Relaxed structures: Fm-3m Al(110) on R-3m RbSmO2(10-14)

10 cells of Al(110) on 4 of RbSmO2(10-14), with [001] along [20-2-1]; the film is strained by +1.6% and −3.2% in the plane and +1.3% along its normal. The learned potential PET-MAD placed the film on the substrate, for up to three pairs of terminations. DFT then relaxed up to 6 Å on each side of the interface, with the rest of the substrate held and the rest of the film rigid, and the same atoms of each slab alone.

The strained slab of Fm-3m Al(110) alone (Al90), relaxed in r2SCAN+rVV10:
90
Lattice="0 7.7012 0 -14.2881 0 0 0 0 25.6" pbc="T T F"
Al -12.144 1.746 7.172
Al -9.286 1.746 7.171
Al -6.428 1.746 7.172
Al -3.571 1.745 7.172
Al -0.713 1.746 7.171
Al -12.143 5.597 7.171
Al -9.286 5.597 7.171
Al -6.428 5.597 7.171
Al -3.571 5.597 7.171
Al -0.713 5.597 7.171
Al -13.573 3.672 8.507
Al -10.715 3.672 8.507
Al -7.857 3.672 8.507
Al -5 3.672 8.507
Al -2.142 3.672 8.507
Al -13.573 7.522 8.508
Al -10.715 7.522 8.508
Al -7.858 7.522 8.508
Al -5 7.522 8.508
Al -2.142 7.522 8.508
Al -12.144 1.747 9.984
Al -9.287 1.747 9.984
Al -6.429 1.747 9.984
Al -3.572 1.747 9.984
Al -0.714 1.747 9.984
Al -12.144 5.597 9.984
Al -9.287 5.597 9.984
Al -6.429 5.598 9.984
Al -3.572 5.597 9.984
Al -0.714 5.597 9.984
Al -13.574 3.673 11.388
Al -10.716 3.673 11.388
Al -7.859 3.673 11.388
Al -5.001 3.673 11.388
Al -2.144 3.673 11.388
Al -13.574 7.523 11.388
Al -10.716 7.523 11.388
Al -7.859 7.523 11.388
Al -5.001 7.523 11.388
Al -2.144 7.523 11.388
Al -12.146 1.748 12.794
Al -9.289 1.748 12.794
Al -6.431 1.748 12.794
Al -3.574 1.748 12.794
Al -0.716 1.748 12.794
Al -12.146 5.599 12.794
Al -9.289 5.599 12.794
Al -6.431 5.599 12.794
Al -3.574 5.599 12.794
Al -0.716 5.599 12.794
Al -13.573 3.671 14.24
Al -10.716 3.671 14.24
Al -7.858 3.671 14.24
Al -5 3.671 14.24
Al -2.143 3.671 14.24
Al -13.573 7.522 14.24
Al -10.716 7.522 14.24
Al -7.858 7.522 14.24
Al -5 7.522 14.24
Al -2.143 7.522 14.24
Al -12.144 1.747 15.635
Al -9.286 1.747 15.635
Al -6.429 1.747 15.635
Al -3.571 1.747 15.635
Al -0.713 1.747 15.635
Al -12.144 5.598 15.635
Al -9.286 5.598 15.635
Al -6.429 5.598 15.635
Al -3.571 5.598 15.635
Al -0.713 5.598 15.635
Al -13.572 3.672 17.103
Al -10.714 3.672 17.103
Al -7.857 3.672 17.103
Al -4.999 3.672 17.103
Al -2.142 3.672 17.103
Al -13.572 7.522 17.103
Al -10.714 7.522 17.103
Al -7.857 7.522 17.103
Al -4.999 7.522 17.103
Al -2.142 7.522 17.103
Al -12.142 1.747 18.455
Al -9.285 1.747 18.455
Al -6.427 1.747 18.455
Al -3.57 1.747 18.455
Al -0.712 1.747 18.455
Al -12.142 5.598 18.455
Al -9.285 5.598 18.455
Al -6.427 5.598 18.455
Al -3.57 5.598 18.455
Al -0.712 5.598 18.455
